Relaxed surfaces of Ga3S2Se (C2/m)

Miller indices refer to the conventional cell with roughly a = 15.9 Å, b = 3.6 Å, c = 9.3 Å, beta = 102.6°. A slab's termination, or an adsorbate's site, needn't be the most stable one. Unless it was free, the lattice is the bulk crystal's, which may come from another functional.

A (20-1) slab (12 Ga, 8 S and 4 Se atoms), relaxed in r2SCAN+rVV10:
24
Lattice="3.6408 0 0 1.8204 10.8775 0 0 0 26.1307" pbc="T T F"
Se 3.641 5.047 6.947
S 1.82 1.749 7.907
S 1.82 8.308 7.993
Ga 1.82 4.069 8.244
Ga 3.641 6.922 8.527
Ga 3.641 1.169 9.283
Ga 1.82 9.7 9.913
Ga 1.82 3.96 10.648
Ga 3.641 6.793 10.932
S 3.641 2.581 11.189
S 3.641 9.106 11.286
Se 1.82 5.821 12.224
Se 1.82 0.77 13.906
S 1.82 8.361 14.844
S 3.641 4.009 14.941
Ga 1.82 10.675 15.199
Ga 1.82 2.631 15.482
Ga 3.641 7.768 16.218
Ga 3.641 5.421 16.847
Ga 1.82 10.546 17.603
Ga 1.82 2.521 17.887
S 3.641 9.16 18.138
S 1.82 4.842 18.223
Se 3.641 1.543 19.183
